Relaxed point defects in Mg2ZnTe3 (Cc)

Each is one defect in a periodic cell, named by the atoms that it adds and removes. Nearby atoms may have rearranged, and its site needn't be the most stable one. Unless it was free, the lattice is the bulk crystal's, which may come from another functional.

One interstitial F atom (FMg24Te36Zn12), relaxed in r2SCAN+rVV10 with the lattice free:
73
Lattice="9.0709 -6.7452 7.2521 9.0208 6.7166 7.288 12.9976 0.0293 29.0856" pbc="T T T"
Zn 2.712 1.017 3.596
Te 5.292 -3.511 4.542
Te 5.19 1.075 4.495
Mg 9.041 -5.592 7.332
Zn 9.017 -1.173 7.347
Mg 5.124 1.182 7.284
Te 7.771 1.007 8.236
Te 7.879 -3.304 8.408
Mg 11.742 -1.075 10.827
Zn 7.764 1.059 10.892
Mg 11.674 3.392 10.956
Te 10.68 -3.478 11.6
Te 10.282 1.109 11.724
Te 14.314 -1.067 11.887
Te 6.533 -1.032 11.918
Te 10.394 5.684 11.908
Mg 9.907 -3.496 14.282
Mg 10.357 1.103 14.497
Zn 14.172 -1.199 14.554
Mg 14.349 3.272 14.623
Te 12.767 -3.301 15.299
Te 16.718 -1.217 15.352
Te 8.994 -1.107 15.418
Te 12.926 5.537 15.406
Te 12.966 0.989 15.461
Mg 12.948 -3.339 18.068
Mg 16.858 -1.241 18.124
Zn 12.878 1.012 18.104
Mg 12.965 5.565 18.184
Mg 16.913 3.269 18.74
Te 15.372 0.941 18.88
Te 15.571 -3.53 19.012
Te 11.73 3.217 19.029
Te 11.69 -1.086 19.163
F 17.082 2.94 20.744
Mg 15.878 1.527 21.571
Mg 15.528 -3.279 21.796
Zn 19.495 -1.174 21.829
Zn 11.819 -1.026 21.83
Zn 15.51 5.747 21.868
Te 18.189 -3.323 22.629
Te 14.338 -0.887 22.583
Te 14.294 3.54 22.709
Te 18.259 0.861 22.924
Mg 18.177 -3.345 25.403
Mg 14.315 -1.07 25.362
Zn 18.206 1.017 25.544
Mg 14.294 3.412 25.472
Mg 18.109 5.566 25.469
Te 16.827 -5.61 26.289
Te 20.708 1.089 26.35
Te 16.928 3.203 26.33
Te 16.903 -1.091 26.443
Te 12.954 1.149 26.368
Mg 20.764 -3.411 29.058
Zn 16.892 -1.105 29.088
Mg 20.74 1.148 29.121
Mg 16.893 3.341 29.102
Te 19.397 -1.146 29.939
Te 15.642 1.014 30.034
Te 19.539 3.514 29.956
Te 19.534 -5.7 30.066
Te 23.343 1.114 30.108
Zn 19.543 -5.635 32.727
Mg 19.522 -1.164 32.718
Mg 19.483 3.416 32.727
Zn 23.332 1.083 32.765
Te 22.127 3.294 33.574
Te 22.108 -1.058 33.753
Mg 25.949 1.141 36.347
Mg 22.06 3.318 36.35
Te 24.577 -1.123 37.152
Te 24.686 3.445 37.262
